Relaxed structures: P21/m In6S7(100) on R3m BaTiO3(11-20)

1 cell of In6S7(100) on 3 of BaTiO3(11-20), with [010] along [1-10-1]; the film is strained by +3.0% and −1.3% in the plane and −0.8% along its normal. The learned potential PET-MAD placed the film on the substrate, for up to three pairs of terminations. DFT then relaxed up to 6 Å on each side of the interface, with the rest of the substrate held and the rest of the film rigid, and the same atoms of each slab alone.

The interface (21 Ba, 36 In, 63 O, 42 S and 21 Ti atoms), relaxed in r2SCAN+rVV10:
183
Lattice="4.0016 0 0 0.046 16.9934 0 0 0 60.48" pbc="T T F"
O 1.975 4.232 6.84
O 1.99 9.896 6.84
O 2.006 15.561 6.84
Ba 3.998 5.642 7.872
Ba 4.013 11.307 7.872
Ba 4.028 16.971 7.872
O 3.96 2.667 8.015
O 3.976 8.331 8.015
O 3.991 13.996 8.015
Ti 2.004 3.031 8.095
Ti 2.02 8.695 8.095
Ti 2.035 14.36 8.095
O 1.957 1.244 9.356
O 1.973 6.909 9.356
O 1.988 12.573 9.356
O 1.97 4.158 9.506
O 1.986 9.822 9.506
O 2.001 15.487 9.506
Ti 2.058 0.079 10.814
O 3.941 5.612 10.817
Ti 2.073 5.744 10.814
O 3.956 11.277 10.817
Ti 2.089 11.408 10.814
O 3.971 16.941 10.817
Ba 4.006 2.823 10.87
Ba 4.021 8.488 10.87
Ba 4.037 14.152 10.87
O 1.961 1.338 12.235
O 1.977 7.002 12.235
O 1.992 12.666 12.235
O 1.969 4.17 12.27
O 1.984 9.834 12.27
O 2 15.499 12.27
O 3.941 2.771 13.666
Ti 2.047 2.886 13.666
Ba 4.014 5.661 13.666
O 3.957 8.436 13.666
Ti 2.062 8.551 13.666
Ba 4.03 11.325 13.666
O 3.972 14.1 13.666
Ti 2.077 14.215 13.666
Ba 4.045 16.99 13.666
O 1.961 1.338 15.097
O 1.969 4.17 15.062
O 1.977 7.002 15.097
O 1.984 9.834 15.062
O 1.992 12.666 15.097
O 2 15.499 15.062
Ti 2.039 0.054 16.493
Ba 4.007 2.829 16.493
O 3.949 5.604 16.493
Ti 2.054 5.718 16.493
Ba 4.022 8.493 16.493
O 3.964 11.268 16.493
Ti 2.07 11.383 16.493
Ba 4.037 14.157 16.493
O 3.979 16.933 16.493
O 1.961 1.338 17.888
O 1.969 4.17 17.924
O 1.977 7.002 17.888
O 1.984 9.834 17.924
O 1.992 12.666 17.888
O 2 15.499 17.924
O 3.941 2.771 19.319
Ti 2.047 2.886 19.319
Ba 4.014 5.661 19.319
O 3.957 8.436 19.319
Ti 2.062 8.551 19.319
Ba 4.03 11.325 19.319
O 3.972 14.1 19.319
Ti 2.077 14.215 19.319
Ba 4.045 16.99 19.319
O 1.963 1.354 20.71
O 1.973 4.203 20.7
O 1.971 7.077 20.73
O 1.999 15.479 20.704
O 2.005 9.887 20.761
O 2.013 12.681 20.809
Ti 2.026 0.095 22.095
O 3.932 5.654 22.131
Ba 4.016 8.437 22.124
Ti 1.917 11.268 22.149
Ba 4.017 14.141 22.079
O 3.99 16.921 22.087
Ba 0.009 2.861 22.182
Ti 2.093 5.618 22.186
O 0.053 11.302 22.193
O 1.971 1.306 23.462
O 1.967 4.252 23.467
O 1.984 7.069 23.564
O 2.011 15.579 23.619
O 1.993 9.985 23.655
O 2.02 12.675 23.686
Ba 3.985 0.094 24.819
Ti 2.026 14.142 24.772
O 3.965 2.799 24.878
Ti 2.092 8.367 24.857
O 3.956 8.562 24.876
O 4.012 14.198 24.939
Ti 2.038 3.006 25.072
Ba 4.007 11.261 25.099
Ba 0.023 5.685 25.442
O 2.012 4.292 26.164
O 1.973 7.319 26.347
O 2.01 13.99 26.634
S 1.973 1.231 26.926
S 2 10.27 27.342
In 4.013 14.671 27.382
In 3.972 0.38 28.368
In 1.984 7.9 28.37
S 1.983 5.394 29.065
S 4.006 12.965 29.308
In 2.004 11.36 29.585
S 3.987 8.294 29.877
S 2.012 16.101 30
S 3.974 2.183 30.151
In 3.984 5.78 30.572
In 4.009 14.734 31.283
In 1.974 1.257 31.499
In 1.993 9.971 32.014
S 2.007 13.599 32.479
S 1.99 7.583 32.846
S 4.009 16.761 32.87
In 3.978 4.446 32.981
S 1.976 2.955 33.491
S 3.993 10.518 33.553
In 2.009 15.411 34.261
In 3.989 8.121 34.517
S 3.983 5.628 35.305
S 4.008 14.107 35.444
In 2.003 11.879 35.52
In 3.97 2.271 36.081
S 1.963 0.04 36.163
S 1.988 8.517 36.299
In 1.984 6.024 37.087
In 4.008 15.729 37.347
S 1.98 3.628 38.048
S 3.996 11.192 38.114
In 1.994 9.699 38.622
S 2.009 14.372 38.736
S 3.985 6.563 38.756
S 3.967 0.491 39.181
In 3.98 4.197 39.616
In 4 12.911 40.06
In 2.013 16.368 40.411
In 1.988 8.084 40.855
S 1.998 11.796 41.293
S 1.985 5.724 41.712
S 4.004 14.901 41.736
In 3.973 2.586 41.847
S 1.972 1.095 42.358
S 3.988 8.658 42.419
In 2.004 13.552 43.127
In 3.984 6.261 43.383
S 3.978 3.768 44.171
S 4.003 12.247 44.31
In 1.998 10.02 44.387
In 3.965 0.411 44.948
S 2.004 15.173 45.03
S 1.983 6.657 45.165
In 1.978 4.165 45.953
In 4.003 13.869 46.213
S 1.974 1.768 46.915
S 3.991 9.332 46.98
In 1.989 7.839 47.488
S 3.98 4.703 47.622
S 2.004 12.512 47.603
S 4.009 15.624 48.047
In 3.976 2.309 48.456
In 3.892 11.078 48.913
In 2.004 14.603 49.288
In 1.983 6.666 50.002
S 1.989 4.113 50.244
S 1.857 9.961 50.225
S 0.282 13.192 50.648
In 0.006 0.98 50.915
S 2.071 16.312 51.246
S 3.984 6.811 51.629
In 3.988 4.277 51.774
In 1.325 11.369 52.213
S 4.005 2.25 53.037
In 3.799 14.697 53.128
S 3.304 11.502 53.642

The strained slab of P21/m In6S7(100) alone (36 In and 42 S atoms), relaxed in r2SCAN+rVV10:
78
Lattice="4.0016 0 0 0.046 16.9934 0 0 0 40.32" pbc="T T F"
S 1.262 0.767 6.766
S 2.021 10.038 7.334
In 1.782 14.608 7.305
In 3.284 0.922 8.182
In 1.992 8.009 8.605
S 1.987 5.483 8.774
S 0.042 12.98 9.14
In 2.023 11.299 9.449
S 2.283 16.102 9.761
S 3.994 8.194 10.146
S 3.822 2.323 10.172
In 3.987 5.648 10.404
In 3.953 14.654 11.12
In 1.854 1.222 11.478
In 1.992 9.987 11.926
S 1.953 13.653 12.368
S 1.987 7.588 12.765
S 4.005 16.765 12.79
In 3.975 4.45 12.9
S 1.973 2.959 13.411
S 3.99 10.522 13.472
In 2.005 15.415 14.18
In 3.986 8.125 14.437
S 3.98 5.632 15.224
In 1.999 11.883 15.44
S 4.004 14.111 15.364
In 3.967 2.276 16.001
S 1.959 0.044 16.083
S 1.985 8.521 16.218
In 1.98 6.029 17.006
In 4.005 15.733 17.266
S 1.976 3.632 17.968
S 3.992 11.196 18.033
In 1.991 9.703 18.541
S 3.981 6.567 18.675
S 2.005 14.376 18.656
S 3.964 0.495 19.1
In 3.976 4.202 19.535
In 3.996 12.915 19.979
In 2.01 16.372 20.33
In 1.984 8.088 20.774
S 1.994 11.8 21.212
S 1.982 5.728 21.631
S 4 14.905 21.656
In 3.97 2.591 21.766
S 1.968 1.099 22.277
S 3.985 8.662 22.338
In 2 13.556 23.046
In 3.981 6.266 23.303
S 3.975 3.772 24.09
S 3.999 12.251 24.23
In 1.994 10.024 24.306
In 3.962 0.416 24.867
S 2 15.177 24.949
S 1.98 6.661 25.084
In 1.975 4.169 25.872
In 4 13.873 26.132
S 1.971 1.772 26.834
S 3.987 9.336 26.899
In 1.986 7.843 27.407
S 3.976 4.707 27.541
S 2 12.516 27.522
S 4.005 15.628 27.966
In 3.973 2.313 28.375
In 3.888 11.082 28.833
In 2.001 14.607 29.207
In 1.979 6.67 29.922
S 1.854 9.965 30.144
S 1.986 4.117 30.163
S 0.278 13.196 30.567
In 0.003 0.984 30.834
S 2.068 16.317 31.166
S 3.981 6.815 31.548
In 3.985 4.282 31.693
In 1.322 11.373 32.133
S 4.001 2.254 32.957
In 3.796 14.701 33.047
S 3.3 11.506 33.561

The interface (21 Ba, 36 In, 63 O, 42 S and 21 Ti atoms), relaxed in r2SCAN+rVV10:
183
Lattice="4.0016 0 0 0.046 16.9934 0 0 0 60.48" pbc="T T F"
O 1.975 4.232 6.95
O 1.99 9.896 6.95
O 2.006 15.561 6.95
Ba 3.998 5.642 7.982
Ba 4.013 11.307 7.982
Ba 4.028 16.971 7.982
O 3.96 2.667 8.126
O 3.976 8.331 8.126
O 3.991 13.996 8.126
Ti 2.004 3.031 8.205
Ti 2.02 8.695 8.205
Ti 2.035 14.36 8.205
O 1.957 1.244 9.466
O 1.973 6.909 9.466
O 1.988 12.573 9.466
O 1.97 4.158 9.617
O 1.986 9.822 9.617
O 2.001 15.487 9.617
Ti 2.058 0.079 10.924
O 3.941 5.612 10.928
Ti 2.073 5.744 10.924
O 3.956 11.277 10.928
Ti 2.089 11.408 10.924
O 3.971 16.941 10.928
Ba 4.006 2.823 10.98
Ba 4.021 8.488 10.98
Ba 4.037 14.152 10.98
O 1.961 1.338 12.345
O 1.977 7.002 12.345
O 1.992 12.666 12.345
O 1.969 4.17 12.38
O 1.984 9.834 12.38
O 2 15.499 12.38
O 3.941 2.771 13.776
Ti 2.047 2.886 13.776
Ba 4.014 5.661 13.776
O 3.957 8.436 13.776
Ti 2.062 8.551 13.776
Ba 4.03 11.325 13.776
O 3.972 14.1 13.776
Ti 2.077 14.215 13.776
Ba 4.045 16.99 13.776
O 1.961 1.338 15.207
O 1.969 4.17 15.172
O 1.977 7.002 15.207
O 1.984 9.834 15.172
O 1.992 12.666 15.207
O 2 15.499 15.172
Ti 2.039 0.054 16.603
Ba 4.007 2.829 16.603
O 3.949 5.604 16.603
Ti 2.054 5.718 16.603
Ba 4.022 8.493 16.603
O 3.964 11.268 16.603
Ti 2.07 11.383 16.603
Ba 4.037 14.157 16.603
O 3.979 16.933 16.603
O 1.961 1.338 17.999
O 1.969 4.17 18.034
O 1.977 7.002 17.999
O 1.984 9.834 18.034
O 1.992 12.666 17.999
O 2 15.499 18.034
O 3.941 2.771 19.43
Ti 2.047 2.886 19.43
Ba 4.014 5.661 19.43
O 3.957 8.436 19.43
Ti 2.062 8.551 19.43
Ba 4.03 11.325 19.43
O 3.972 14.1 19.43
Ti 2.077 14.215 19.43
Ba 4.045 16.99 19.43
O 1.973 4.186 20.818
O 1.991 9.845 20.834
O 1.992 15.483 20.805
O 1.954 1.354 20.866
O 1.975 7.024 20.889
O 2 12.664 20.878
Ba 0.025 8.44 22.245
Ti 2.076 11.324 22.234
O 3.982 11.269 22.224
Ba 4.012 14.144 22.191
Ti 2.027 0.09 22.254
Ba 4.004 2.833 22.289
Ti 2.104 5.644 22.296
O 3.931 5.627 22.267
O 3.963 16.924 22.252
O 1.952 4.199 23.599
O 1.992 15.5 23.631
O 1.936 1.242 23.687
O 2.014 7 23.746
O 2.054 9.893 23.7
O 2.015 12.63 23.707
Ba 3.992 11.26 24.916
Ti 1.913 14.258 24.916
O 3.923 2.757 24.981
Ti 1.952 8.363 25.013
O 0.11 8.516 25.023
O 0.058 14.02 24.974
Ba 3.919 0.029 25.147
Ti 2.023 3.006 25.101
Ba 0.023 5.641 25.588
O 1.987 4.222 26.313
O 2.041 15.341 26.4
O 2.333 7.42 26.575
S 1.814 1.397 27.299
S 1.626 10.198 27.253
In 3.463 8.636 28.016
In 3.455 12.369 28.087
In 1.757 16.088 28.317
S 3.679 4.37 29.062
In 1.686 2.825 29.358
S 1.606 13.786 29.461
S 1.219 7.565 29.608
S 3.731 16.725 29.785
S 3.421 10.615 30.203
In 3.601 14.569 31.017
In 3.8 5.918 31.091
In 1.404 9.551 31.359
In 1.617 1.355 31.814
S 1.766 4.899 32.321
S 1.659 15.802 32.745
S 3.631 7.986 32.769
In 3.647 12.665 32.88
S 1.645 11.173 33.39
S 3.616 1.742 33.452
In 1.631 6.636 34.16
In 3.658 16.34 34.416
S 3.652 13.846 35.204
S 3.631 5.332 35.343
In 1.625 3.104 35.419
In 3.639 10.49 35.981
S 1.631 8.258 36.062
S 1.657 16.735 36.198
In 1.652 14.243 36.986
In 3.631 6.954 37.246
S 1.648 11.846 37.947
S 3.619 2.417 38.013
In 1.617 0.924 38.521
S 1.631 5.596 38.635
S 3.653 14.781 38.655
S 3.636 8.709 39.08
In 3.648 12.416 39.515
In 3.622 4.136 39.959
In 1.636 7.593 40.31
In 1.656 16.302 40.754
S 1.621 3.021 41.192
S 3.626 6.126 41.635
S 1.654 13.942 41.611
In 3.642 10.805 41.746
S 1.64 9.313 42.257
S 3.657 16.876 42.318
In 1.626 4.777 43.026
In 3.653 14.48 43.282
S 3.647 11.986 44.07
S 3.626 3.472 44.209
In 1.62 1.244 44.286
In 3.634 8.63 44.847
S 1.626 6.398 44.929
S 1.652 14.875 45.064
In 1.647 12.383 45.852
In 3.626 5.094 46.112
S 1.643 9.986 46.814
S 3.614 0.557 46.879
In 1.658 16.058 47.387
S 1.626 3.737 47.502
S 3.648 12.921 47.521
S 3.631 6.849 47.946
In 3.642 10.478 48.392
In 3.601 2.327 48.806
In 1.591 5.869 49.228
In 1.708 14.831 49.828
S 1.597 1.123 50.079
S 1.659 12.339 50.174
S 3.858 4.302 50.548
In 3.679 9.047 50.842
S 1.679 7.497 51.168
S 3.692 15.008 51.533
In 3.657 12.384 51.692
In 1.191 2.723 51.962
S 3.673 10.401 52.957
S 3.163 2.148 53.402
In 2.221 16.549 53.532

The strained slab of P21/m In6S7(100) alone (36 In and 42 S atoms), relaxed in r2SCAN+rVV10:
78
Lattice="4.0016 0 0 0.046 16.9934 0 0 0 40.32" pbc="T T F"
In 0.197 12.188 6.827
S 1.177 9.578 6.872
S 1.624 1.355 7.286
In 3.2 9.017 8.295
In 1.655 16.358 8.552
S 1.68 13.762 8.759
S 3.631 4.256 9.092
In 1.628 2.689 9.408
S 1.859 7.451 9.729
S 3.656 16.448 10.087
S 3.614 10.619 10.181
In 3.7 13.977 10.484
In 3.506 5.855 11.053
In 1.615 9.435 11.448
In 1.608 1.267 11.868
S 1.529 4.898 12.335
S 1.651 15.805 12.738
S 3.624 7.989 12.762
In 3.639 12.667 12.873
S 3.608 1.745 13.445
S 1.637 11.176 13.383
In 1.624 6.639 14.153
In 3.65 16.342 14.409
S 3.644 13.848 15.197
S 3.623 5.334 15.336
In 1.618 3.107 15.412
In 3.631 10.492 15.974
S 1.624 8.26 16.055
S 1.649 16.738 16.191
In 1.645 14.245 16.979
In 3.623 6.957 17.239
S 1.641 11.849 17.94
S 3.611 2.42 18.006
In 1.609 0.927 18.514
S 1.624 5.599 18.628
S 3.646 14.784 18.648
S 3.628 8.712 19.073
In 3.641 12.418 19.508
In 3.615 4.139 19.952
In 1.628 7.596 20.303
In 1.649 16.305 20.747
S 1.613 3.024 21.185
S 3.619 6.129 21.628
S 1.646 13.945 21.604
In 3.634 10.807 21.739
S 1.633 9.316 22.25
S 3.649 16.879 22.311
In 1.619 4.779 23.019
In 3.645 14.482 23.276
S 3.639 11.989 24.063
S 3.618 3.475 24.202
In 1.613 1.247 24.279
In 3.626 8.632 24.84
S 1.619 6.401 24.922
S 1.644 14.878 25.057
In 1.639 12.386 25.845
In 3.618 5.097 26.105
S 1.636 9.989 26.807
S 3.606 0.56 26.872
In 1.65 16.06 27.38
S 1.619 3.739 27.495
S 3.641 12.924 27.514
S 3.623 6.852 27.939
In 3.635 10.48 28.385
In 3.593 2.329 28.799
In 1.584 5.872 29.221
In 1.701 14.834 29.821
S 1.59 1.125 30.072
S 1.652 12.342 30.167
S 3.85 4.305 30.541
In 3.671 9.05 30.835
S 1.672 7.499 31.161
S 3.685 15.01 31.526
In 3.649 12.387 31.685
In 1.184 2.726 31.955
S 3.665 10.404 32.95
S 3.155 2.151 33.395
In 2.213 16.551 33.525

The interface (21 Ba, 36 In, 63 O, 42 S and 21 Ti atoms), relaxed in r2SCAN+rVV10:
183
Lattice="4.0016 0 0 0.046 16.9934 0 0 0 60.48" pbc="T T F"
O 1.975 4.232 6.684
O 1.99 9.896 6.684
O 2.006 15.561 6.684
Ba 3.998 5.642 7.716
Ba 4.013 11.307 7.716
Ba 4.028 16.971 7.716
O 3.96 2.667 7.859
Ti 2.004 3.031 7.939
O 3.976 8.331 7.859
Ti 2.02 8.695 7.939
O 3.991 13.996 7.859
Ti 2.035 14.36 7.939
O 1.957 1.244 9.199
O 1.973 6.909 9.199
O 1.988 12.573 9.199
O 1.97 4.158 9.35
O 1.986 9.822 9.35
O 2.001 15.487 9.35
Ti 2.058 0.079 10.657
Ba 4.006 2.823 10.714
O 3.941 5.612 10.661
Ti 2.073 5.744 10.657
Ba 4.021 8.488 10.714
O 3.956 11.277 10.661
Ti 2.089 11.408 10.657
Ba 4.037 14.152 10.714
O 3.971 16.941 10.661
O 1.961 1.338 12.078
O 1.969 4.17 12.114
O 1.977 7.002 12.078
O 1.984 9.834 12.114
O 1.992 12.666 12.078
O 2 15.499 12.114
O 3.941 2.771 13.509
Ti 2.047 2.886 13.509
Ba 4.014 5.661 13.509
O 3.957 8.436 13.509
Ti 2.062 8.551 13.509
Ba 4.03 11.325 13.509
O 3.972 14.1 13.509
Ti 2.077 14.215 13.509
Ba 4.045 16.99 13.509
O 1.961 1.338 14.94
O 1.969 4.17 14.905
O 1.977 7.002 14.94
O 1.984 9.834 14.905
O 1.992 12.666 14.94
O 2 15.499 14.905
Ti 2.039 0.054 16.336
Ba 4.007 2.829 16.336
O 3.949 5.604 16.336
Ti 2.054 5.718 16.336
Ba 4.022 8.493 16.336
O 3.964 11.268 16.336
Ti 2.07 11.383 16.336
Ba 4.037 14.157 16.336
O 3.979 16.933 16.336
O 1.961 1.338 17.732
O 1.977 7.002 17.732
O 1.992 12.666 17.732
O 1.969 4.17 17.767
O 1.984 9.834 17.767
O 2 15.499 17.767
O 3.941 2.771 19.163
Ti 2.047 2.886 19.163
Ba 4.014 5.661 19.163
O 3.957 8.436 19.163
Ti 2.062 8.551 19.163
Ba 4.03 11.325 19.163
O 3.972 14.1 19.163
Ti 2.077 14.215 19.163
Ba 4.045 16.99 19.163
O 1.967 4.189 20.541
O 1.987 9.8 20.546
O 1.997 15.496 20.544
O 1.962 1.353 20.617
O 1.976 7.004 20.617
O 1.996 12.669 20.614
Ba 0.009 2.756 21.927
Ba 0.024 8.495 21.931
O 3.934 5.598 21.984
Ti 2.08 5.702 21.958
O 3.971 11.246 22.009
Ti 2.069 11.425 22.021
Ba 4.039 14.139 22.045
O 3.966 16.93 22.011
Ti 2.106 16.985 22.042
O 1.977 4.145 23.301
O 1.999 15.488 23.344
O 1.982 9.839 23.411
O 1.995 12.564 23.444
O 1.946 1.256 23.474
O 1.952 6.886 23.474
Ti 2.051 2.946 24.64
O 3.936 8.326 24.634
Ti 2.075 8.533 24.644
O 3.938 2.671 24.734
O 3.983 14.089 24.821
Ba 4.001 5.575 24.864
Ba 0.032 11.237 24.924
Ti 2.085 14.369 24.93
Ba 0.053 16.974 24.959
O 1.946 4.104 25.998
O 2.043 15.729 25.997
O 1.908 9.416 26.228
S 2.007 12.707 26.952
S 3.793 6.926 27.719
In 1.781 8.424 28.123
In 1.893 4.747 28.22
In 4.003 12.616 28.572
S 1.906 0.781 29.416
S 4.016 10.217 29.393
S 3.885 3.9 30.25
S 1.991 13.245 30.265
In 3.955 16.707 30.511
S 1.879 7.328 30.717
In 1.919 10.889 31.184
In 1.902 2.625 31.397
In 3.881 6.067 31.635
In 3.949 14.624 32.29
S 3.919 1.313 32.655
S 3.949 12.262 33.144
S 1.92 4.446 33.168
In 1.936 9.125 33.279
S 3.936 7.633 33.789
S 1.951 15.196 33.851
In 3.922 3.096 34.559
In 1.947 12.8 34.815
S 1.941 10.306 35.603
S 1.92 1.792 35.742
In 3.962 16.558 35.818
In 1.928 6.95 36.379
S 3.922 4.718 36.461
S 3.948 13.195 36.596
In 3.943 10.703 37.385
In 1.92 3.414 37.645
S 3.939 8.306 38.346
S 1.954 15.87 38.412
In 3.954 14.377 38.92
S 3.922 2.057 39.034
S 1.942 11.241 39.054
S 1.925 5.169 39.479
In 1.937 8.876 39.914
In 1.911 0.596 40.358
In 3.926 4.053 40.709
In 3.947 12.762 41.153
S 3.957 16.474 41.591
S 1.915 2.586 42.034
S 3.945 10.402 42.01
In 1.931 7.265 42.145
S 3.931 5.774 42.656
S 1.946 13.336 42.717
In 3.917 1.237 43.425
In 1.942 10.94 43.681
S 1.936 8.446 44.469
S 1.961 16.925 44.608
In 3.957 14.698 44.685
In 1.923 5.09 45.246
S 3.917 2.858 45.327
S 3.942 11.335 45.463
In 3.938 8.843 46.251
In 1.915 1.554 46.511
S 3.934 6.446 47.213
S 1.948 14.01 47.278
In 3.949 12.518 47.786
S 3.917 0.197 47.901
S 1.937 9.381 47.92
S 1.92 3.309 48.345
In 1.784 7.108 48.863
In 1.781 15.668 49.287
In 3.921 2.063 49.657
In 3.713 10.741 49.898
In 2.027 4.955 50.486
S 3.771 14.529 50.45
S 0.058 8.354 50.725
S 2.064 0.711 50.913
S 1.745 11.511 51.438
S 4.01 3.841 51.54
In 3.314 15.982 52.49
In 1.391 9.287 52.66
In 3.374 12.421 53.71
S 1.314 15.532 53.839
S 3.366 9.437 54.141

The strained slab of P21/m In6S7(100) alone (36 In and 42 S atoms), relaxed in r2SCAN+rVV10:
78
Lattice="4.0016 0 0 0.046 16.9934 0 0 0 40.96" pbc="T T F"
S 0.878 8.001 6.762
S 2.505 11.698 7.033
In 2.867 9.199 7.483
In 1.904 5.308 8.406
In 0.411 12.036 8.626
S 1.912 0.553 9.566
S 4.011 9.83 9.79
S 3.969 3.786 10.205
S 1.936 13.017 10.329
S 1.995 6.935 10.697
In 3.952 16.499 10.663
In 1.935 2.481 11.383
In 2.185 10.703 11.366
In 3.994 5.819 11.793
In 4.004 14.37 12.358
S 3.916 1.2 12.677
S 3.949 12.017 13.243
S 1.919 4.201 13.268
In 1.935 8.879 13.378
S 3.935 7.388 13.889
S 1.95 14.951 13.95
In 3.921 2.851 14.658
In 1.946 12.554 14.915
S 1.94 10.061 15.702
S 1.919 1.546 15.842
In 3.961 16.312 15.918
In 1.927 6.705 16.479
S 3.921 4.473 16.561
S 3.947 12.95 16.696
In 3.942 10.457 17.484
In 1.919 3.169 17.744
S 3.938 8.061 18.446
S 1.953 15.625 18.511
In 3.953 14.132 19.019
S 3.921 1.811 19.134
S 1.942 10.996 19.153
S 1.924 4.924 19.578
In 1.937 8.631 20.013
In 1.91 0.351 20.457
In 3.926 3.808 20.808
In 3.946 12.517 21.252
S 3.956 16.229 21.691
S 1.914 2.341 22.134
S 3.944 10.157 22.109
In 1.93 7.019 22.244
S 3.93 5.528 22.755
S 1.945 13.091 22.816
In 3.916 0.991 23.524
In 1.941 10.694 23.781
S 1.935 8.201 24.569
S 1.96 16.68 24.708
In 3.956 14.453 24.784
In 1.922 4.845 25.345
S 3.916 2.613 25.427
S 3.942 11.09 25.562
In 3.937 8.598 26.35
In 1.914 1.309 26.61
S 3.933 6.201 27.312
S 1.948 13.765 27.378
In 3.948 12.272 27.886
S 1.937 9.136 28.019
S 3.962 16.945 28
S 1.919 3.064 28.444
In 1.783 6.863 28.963
In 1.78 15.423 29.386
In 3.92 1.818 29.756
In 3.712 10.496 29.998
S 3.771 14.283 30.55
In 2.027 4.71 30.585
S 0.057 8.109 30.824
S 2.063 0.466 31.012
S 1.744 11.266 31.538
S 4.009 3.595 31.639
In 3.314 15.737 32.59
In 1.391 9.042 32.76
In 3.373 12.175 33.809
S 1.313 15.287 33.938
S 3.366 9.192 34.241
